Relaxed crystal structures

Ni15AlO16 (P4/mmm), relaxed in r2SCAN+U:
{"group": "P4/mmm", "cell": {"a": 5.936, "c": 8.305}, "sites": [["Al", "1a", 0, 0, 0], ["Ni", "1b", 0, 0, 0.5], ["Ni", "1c", 0.5, 0.5, 0], ["Ni", "1d", 0.5, 0.5, 0.5], ["Ni", "2f", 0, 0.5, 0], ["Ni", "2e", 0, 0.5, 0.5], ["Ni", "8r", 0.2513, 0.2513, 0.2487], ["O", "4j", 0.224, 0.224, 0], ["O", "4k", 0.2488, 0.2488, 0.5], ["O", "2g", 0, 0, 0.2407], ["O", "2h", 0.5, 0.5, 0.2518], ["O", "4i", 0, 0.5, 0.2498]]}

CuMg12Ni4ScO18 (P4/nmm), relaxed in r2SCAN+U:
{"group": "P4/nmm", "origin": 2, "cell": {"a": 8.961, "c": 8.48}, "sites": [["Cu", "2c", 0.25, 0.25, 0.1259], ["Sc", "2c", 0.25, 0.25, 0.6231], ["Mg", "8i", 0.25, 0.5814, 0.1254], ["Mg", "8j", 0.5842, 0.5842, 0.1182], ["Ni", "8i", 0.25, 0.5867, 0.6263], ["Mg", "8j", 0.5819, 0.5819, 0.6306], ["O", "2c", 0.25, 0.25, 0.3848], ["O", "2c", 0.25, 0.25, 0.8634], ["O", "8i", 0.25, 0.583, 0.3756], ["O", "8j", 0.5828, 0.5828, 0.3777], ["O", "8i", 0.25, 0.5828, 0.8756], ["O", "8j", 0.5748, 0.5748, 0.8724]]}

Mg13Ni4VO18 (P4/nmm), relaxed in r2SCAN+U:
{"group": "P4/nmm", "origin": 2, "cell": {"a": 8.929, "c": 8.413}, "sites": [["V", "2c", 0.25, 0.25, 0.1258], ["Mg", "2c", 0.25, 0.25, 0.6244], ["Mg", "8i", 0.25, 0.5841, 0.1262], ["Mg", "8j", 0.5835, 0.5835, 0.1266], ["Ni", "8i", 0.25, 0.5847, 0.6253], ["Mg", "8j", 0.5824, 0.5824, 0.6229], ["O", "2c", 0.25, 0.25, 0.3801], ["O", "2c", 0.25, 0.25, 0.8699], ["O", "8i", 0.25, 0.5829, 0.3747], ["O", "8j", 0.583, 0.583, 0.3756], ["O", "8i", 0.25, 0.5833, 0.8765], ["O", "8j", 0.5803, 0.5803, 0.8738]]}

Mg13Ni4TcO18 (P4/nmm), relaxed in r2SCAN+U:
{"group": "P4/nmm", "origin": 2, "cell": {"a": 8.925, "c": 8.445}, "sites": [["Tc", "2c", 0.25, 0.25, 0.1253], ["Mg", "2c", 0.25, 0.25, 0.6238], ["Mg", "8i", 0.25, 0.5852, 0.1266], ["Mg", "8j", 0.5851, 0.5851, 0.1265], ["Ni", "8i", 0.25, 0.5843, 0.625], ["Mg", "8j", 0.5831, 0.5831, 0.6229], ["O", "2c", 0.25, 0.25, 0.3867], ["O", "2c", 0.25, 0.25, 0.862], ["O", "8i", 0.25, 0.583, 0.3742], ["O", "8j", 0.5823, 0.5823, 0.3755], ["O", "8i", 0.25, 0.5831, 0.877], ["O", "8j", 0.5791, 0.5791, 0.8738]]}

Mg27Ni8TcO36 (P4/mmm), relaxed in r2SCAN+U:
{"group": "P4/mmm", "cell": {"a": 8.915, "c": 8.429}, "sites": [["Tc", "1a", 0, 0, 0], ["Mg", "4l", 0.3364, 0, 0], ["Mg", "4j", 0.3347, 0.3347, 0], ["Mg", "1b", 0, 0, 0.5], ["Mg", "4m", 0.3344, 0, 0.5], ["Mg", "4k", 0.3334, 0.3334, 0.5], ["Mg", "2h", 0.5, 0.5, 0.251], ["Mg", "8r", 0.167, 0.167, 0.2503], ["Ni", "8t", 0.1656, 0.5, 0.2503], ["O", "1c", 0.5, 0.5, 0], ["O", "4n", 0.1666, 0.5, 0], ["O", "4j", 0.1712, 0.1712, 0], ["O", "1d", 0.5, 0.5, 0.5], ["O", "4o", 0.1661, 0.5, 0.5], ["O", "4k", 0.1681, 0.1681, 0.5], ["O", "2g", 0, 0, 0.2621], ["O", "8s", 0.3322, 0, 0.2492], ["O", "8r", 0.3336, 0.3336, 0.25]]}

LiMg12Ni4TcO18 (P4/nmm), relaxed in r2SCAN+U:
{"group": "P4/nmm", "origin": 2, "cell": {"a": 8.928, "c": 8.409}, "sites": [["Tc", "2c", 0.25, 0.25, 0.1257], ["Li", "2c", 0.25, 0.25, 0.6242], ["Mg", "8i", 0.25, 0.5849, 0.1269], ["Mg", "8j", 0.5836, 0.5836, 0.1326], ["Ni", "8i", 0.25, 0.5824, 0.6247], ["Mg", "8j", 0.5824, 0.5824, 0.6168], ["O", "2c", 0.25, 0.25, 0.3676], ["O", "2c", 0.25, 0.25, 0.8832], ["O", "8i", 0.25, 0.5821, 0.374], ["O", "8j", 0.5802, 0.5802, 0.3744], ["O", "8i", 0.25, 0.5826, 0.8772], ["O", "8j", 0.5813, 0.5813, 0.8751]]}

LiMg14Ni4TcO20 (P21/m), relaxed in r2SCAN+U:
{"group": "P2_1/m", "cell": {"a": 8.403, "b": 8.411, "c": 10.724, "beta": 101.35}, "sites": [["Tc", "2e", 0.3488, 0.25, 0.3992], ["Li", "2e", 0.8512, 0.25, 0.3967], ["Ni", "2e", 0.0458, 0.25, 0.1992], ["Ni", "2e", 0.5548, 0.25, 0.1989], ["Ni", "2e", 0.0496, 0.75, 0.1998], ["Ni", "2e", 0.5503, 0.75, 0.1981], ["Mg", "2a", 0, 0, 0], ["Mg", "2b", 0.5, 0, 0], ["Mg", "2e", 0.249, 0.25, -0.0027], ["Mg", "2e", 0.7503, 0.25, 0], ["Mg", "4f", 0.2993, 0.9995, 0.1985], ["Mg", "4f", 0.8014, 0.0035, 0.2021], ["Mg", "2e", 0.3438, 0.75, 0.3973], ["Mg", "2e", 0.8552, 0.75, 0.3972], ["Mg", "4f", 0.0947, -0.0038, 0.4016], ["Mg", "4f", 0.6057, -0.0001, 0.3982], ["O", "4f", 0.2501, 0.0003, 0], ["O", "2e", 0.0001, 0.25, -0.0004], ["O", "2e", 0.4997, 0.25, -0.0003], ["O", "4f", 0.0508, 0.0013, 0.2003], ["O", "4f", 0.5496, 0.0008, 0.2], ["O", "2e", 0.2997, 0.25, 0.1965], ["O", "2e", 0.799, 0.25, 0.1962], ["O", "2e", 0.3012, 0.75, 0.1992], ["O", "2e", 0.7987, 0.75, 0.1989], ["O", "4f", 0.3509, 0.9963, 0.4001], ["O", "4f", 0.8495, 0.9939, 0.4002], ["O", "2e", 0.1075, 0.25, 0.4], ["O", "2e", 0.5915, 0.25, 0.4002], ["O", "2e", 0.1007, 0.75, 0.3958], ["O", "2e", 0.5975, 0.75, 0.398]]}

LiMg14Ni4MoO20 (P21/m), relaxed in r2SCAN+U:
{"group": "P2_1/m", "cell": {"a": 8.436, "b": 8.42, "c": 10.733, "beta": 101.33}, "sites": [["Mo", "2e", 0.3494, 0.25, 0.3994], ["Li", "2e", 0.851, 0.25, 0.397], ["Ni", "2e", 0.0433, 0.25, 0.1998], ["Ni", "2e", 0.5552, 0.25, 0.1987], ["Ni", "2e", 0.0488, 0.75, 0.1994], ["Ni", "2e", 0.5506, 0.75, 0.1985], ["Mg", "2a", 0, 0, 0], ["Mg", "2b", 0.5, 0, 0], ["Mg", "2e", 0.249, 0.25, -0.0023], ["Mg", "2e", 0.7503, 0.25, 0.0003], ["Mg", "4f", 0.2984, 0.9971, 0.1967], ["Mg", "4f", 0.8014, 0.0031, 0.2018], ["Mg", "2e", 0.3421, 0.75, 0.3977], ["Mg", "2e", 0.8569, 0.75, 0.3978], ["Mg", "4f", 0.0931, -0.0029, 0.4012], ["Mg", "4f", 0.6072, 0.0028, 0.3963], ["O", "4f", 0.2501, 0.0003, 0.0001], ["O", "2e", 0.0001, 0.25, -0.0004], ["O", "2e", 0.4996, 0.25, -0.0003], ["O", "4f", 0.0506, 0.0012, 0.1998], ["O", "4f", 0.5492, 0.0005, 0.1996], ["O", "2e", 0.2999, 0.25, 0.1969], ["O", "2e", 0.7978, 0.25, 0.195], ["O", "2e", 0.3011, 0.75, 0.199], ["O", "2e", 0.7983, 0.75, 0.1985], ["O", "4f", 0.3511, 0.9968, 0.3996], ["O", "4f", 0.8493, 0.9924, 0.4001], ["O", "2e", 0.1001, 0.25, 0.3987], ["O", "2e", 0.6006, 0.25, 0.4009], ["O", "2e", 0.1, 0.75, 0.3941], ["O", "2e", 0.5971, 0.75, 0.3981]]}

LiMg14Ni4TcO20 (P-1), relaxed in r2SCAN+U:
{"group": "P-1", "cell": {"a": 8.377, "b": 8.423, "c": 10.66, "alpha": 89.97, "beta": 100.8, "gamma": 89.97}, "sites": [["Tc", "2i", 0.0854, 0, 0.4147], ["Li", "2i", 0.8443, 0.2625, 0.3931], ["Ni", "2i", 0.0466, 0.2519, 0.2029], ["Ni", "2i", 0.5511, 0.2506, 0.202], ["Ni", "2i", 0.0478, 0.7474, 0.2001], ["Ni", "2i", 0.5487, 0.7492, 0.2005], ["Mg", "1a", 0, 0, 0], ["Mg", "1c", 0, 0.5, 0], ["Mg", "1d", 0.5, 0, 0], ["Mg", "1e", 0.5, 0.5, 0], ["Mg", "2i", 0.2503, 0.2513, 0.001], ["Mg", "2i", 0.7496, 0.2512, -0.0012], ["Mg", "2i", 0.2972, 0.0002, 0.2004], ["Mg", "2i", 0.2989, 0.4998, 0.2008], ["Mg", "2i", 0.7944, 0.0036, 0.1956], ["Mg", "2i", 0.7991, 0.4958, 0.2008], ["Mg", "2i", 0.3484, 0.2528, 0.3998], ["Mg", "2i", 0.3459, 0.7476, 0.402], ["Mg", "2i", 0.8466, 0.7423, 0.3962], ["Mg", "2i", 0.096, 0.4997, 0.4024], ["Mg", "2i", 0.5944, 0.0031, 0.3961], ["Mg", "2i", 0.6008, 0.4963, 0.3989], ["O", "2i", 0.2477, 0.0003, 0.0018], ["O", "2i", 0.2497, 0.4998, 0.0011], ["O", "2i", 0.0002, 0.2477, 0.0002], ["O", "2i", 0.4998, 0.2492, -0.0002], ["O", "2i", 0.0479, -0.0001, 0.2094], ["O", "2i", 0.049, 0.4994, 0.2002], ["O", "2i", 0.5466, -0.0001, 0.1997], ["O", "2i", 0.5486, 0.4999, 0.1997], ["O", "2i", 0.2974, 0.2488, 0.2008], ["O", "2i", 0.7977, 0.2488, 0.1951], ["O", "2i", 0.298, 0.7512, 0.201], ["O", "2i", 0.798, 0.7509, 0.1979], ["O", "2i", 0.3399, -0.0004, 0.403], ["O", "2i", 0.3476, 0.5008, 0.4001], ["O", "2i", 0.8389, 0.9931, 0.3923], ["O", "2i", 0.8482, 0.5038, 0.3987], ["O", "2i", 0.1023, 0.2504, 0.4035], ["O", "2i", 0.5927, 0.2477, 0.4003], ["O", "2i", 0.0952, 0.7498, 0.3974], ["O", "2i", 0.5971, 0.7523, 0.3997]]}

LiMg14Ni4TcO20 (P2/m), relaxed in r2SCAN+U:
{"group": "P2/m", "cell": {"a": 8.389, "b": 8.436, "c": 10.67, "beta": 100.8}, "sites": [["Tc", "2m", 0.0879, 0, 0.4151], ["Li", "2m", 0.5919, 0, 0.3991], ["Ni", "4o", 0.0492, 0.2511, 0.201], ["Ni", "4o", 0.5484, 0.2477, 0.2028], ["Mg", "1a", 0, 0, 0], ["Mg", "1b", 0, 0.5, 0], ["Mg", "1d", 0.5, 0, 0], ["Mg", "1e", 0.5, 0.5, 0], ["Mg", "4o", 0.2512, 0.2503, 0.0013], ["Mg", "2m", 0.3018, 0, 0.2025], ["Mg", "2n", 0.3001, 0.5, 0.2013], ["Mg", "2m", 0.79, 0, 0.1959], ["Mg", "2n", 0.7975, 0.5, 0.1981], ["Mg", "4o", 0.3535, 0.2452, 0.4017], ["Mg", "4o", 0.8407, 0.2547, 0.3953], ["Mg", "2n", 0.1, 0.5, 0.4001], ["Mg", "2n", 0.5963, 0.5, 0.3994], ["O", "2m", 0.2464, 0, 0.0013], ["O", "2n", 0.2491, 0.5, 0.0008], ["O", "2i", 0, 0.2481, 0], ["O", "2j", 0.5, 0.2503, 0], ["O", "2m", 0.0461, 0, 0.2092], ["O", "2n", 0.0487, 0.5, 0.2004], ["O", "2m", 0.5457, 0, 0.1953], ["O", "2n", 0.549, 0.5, 0.1993], ["O", "4o", 0.2971, 0.2494, 0.201], ["O", "4o", 0.7996, 0.2497, 0.199], ["O", "2m", 0.3309, 0, 0.3986], ["O", "2n", 0.3462, 0.5, 0.3993], ["O", "2m", 0.8391, 0, 0.3915], ["O", "2n", 0.8501, 0.5, 0.3986], ["O", "4o", 0.0966, 0.2513, 0.4034], ["O", "4o", 0.5988, 0.2552, 0.4007]]}

Mg13Ni4VO18 (C2/m), relaxed in r2SCAN+U:
{"group": "C2/m", "cell": {"a": 12.614, "b": 12.625, "c": 8.408, "beta": 89.9}, "sites": [["V", "4i", 0.9185, 0, 0.1221], ["Mg", "4i", 0.2512, 0, 0.1266], ["Mg", "4i", 0.5829, 0, 0.1265], ["Mg", "8j", 0.0835, 0.1679, 0.1273], ["Mg", "8j", 0.4171, 0.1662, 0.1264], ["Mg", "8j", 0.7501, 0.1667, 0.1259], ["Mg", "4i", 0.2499, 0, 0.6254], ["Mg", "4i", 0.5826, 0, 0.6226], ["Mg", "4i", 0.9169, 0, 0.6224], ["Ni", "8j", 0.0828, 0.1677, 0.6248], ["Ni", "8j", 0.4171, 0.1668, 0.6251], ["Mg", "8j", 0.7499, 0.1672, 0.6231], ["O", "4i", 0.2507, 0, 0.377], ["O", "4i", 0.583, 0, 0.3752], ["O", "4i", 0.9169, 0, 0.3778], ["O", "8j", 0.0838, 0.1667, 0.3754], ["O", "8j", 0.4163, 0.166, 0.3753], ["O", "8j", 0.7503, 0.1669, 0.3749], ["O", "4i", 0.2525, 0, 0.875], ["O", "4i", 0.5829, 0, 0.8738], ["O", "4i", 0.9124, 0, 0.8675], ["O", "8j", 0.0828, 0.1697, 0.8765], ["O", "8j", 0.4167, 0.1663, 0.8758], ["O", "8j", 0.7499, 0.1669, 0.8741]]}

Mg13Ni4VO18 (C2), relaxed in r2SCAN+U:
{"group": "C2", "cell": {"a": 12.616, "b": 12.623, "c": 8.412, "beta": 90.09}, "sites": [["V", "4c", 0.0816, 0.1668, 0.1233], ["Mg", "4c", 0.25, 0, 0.1256], ["Mg", "4c", 0.5831, 0.0007, 0.126], ["Mg", "4c", 0.9162, 0.9991, 0.1268], ["Mg", "4c", 0.0829, 0.8324, 0.1265], ["Mg", "4c", 0.4174, 0.167, 0.127], ["Mg", "4c", 0.4165, 0.8339, 0.1272], ["Mg", "4c", 0.7487, 0.1668, 0.1267], ["Mg", "4c", 0.7499, 0.8333, 0.1259], ["Mg", "4c", 0.2501, 0.0001, 0.6247], ["Mg", "4c", 0.5827, 0.0003, 0.6232], ["Mg", "4c", 0.9175, -0.0003, 0.6233], ["Ni", "4c", 0.0836, 0.1672, 0.6236], ["Ni", "4c", 0.0829, 0.8327, 0.625], ["Ni", "4c", 0.4173, 0.1672, 0.6246], ["Ni", "4c", 0.4172, 0.8335, 0.625], ["Mg", "4c", 0.7499, 0.1674, 0.6238], ["Mg", "4c", 0.7501, 0.8327, 0.6231], ["O", "4c", 0.2497, 0.0001, 0.3758], ["O", "4c", 0.5832, 0.0002, 0.3753], ["O", "4c", 0.9168, -0.0003, 0.3753], ["O", "4c", 0.0836, 0.1664, 0.3783], ["O", "4c", 0.0837, 0.8336, 0.3754], ["O", "4c", 0.4163, 0.1663, 0.3753], ["O", "4c", 0.4162, 0.8342, 0.3754], ["O", "4c", 0.7493, 0.1669, 0.376], ["O", "4c", 0.7497, 0.8332, 0.3749], ["O", "4c", 0.2501, 0, 0.8745], ["O", "4c", 0.5833, 0.0005, 0.8737], ["O", "4c", 0.9172, 0.9969, 0.8747], ["O", "4c", 0.0878, 0.1668, 0.8696], ["O", "4c", 0.0833, 0.8328, 0.8757], ["O", "4c", 0.4171, 0.1668, 0.8759], ["O", "4c", 0.4171, 0.8363, 0.8767], ["O", "4c", 0.7475, 0.1668, 0.8744], ["O", "4c", 0.7501, 0.8333, 0.8741]]}
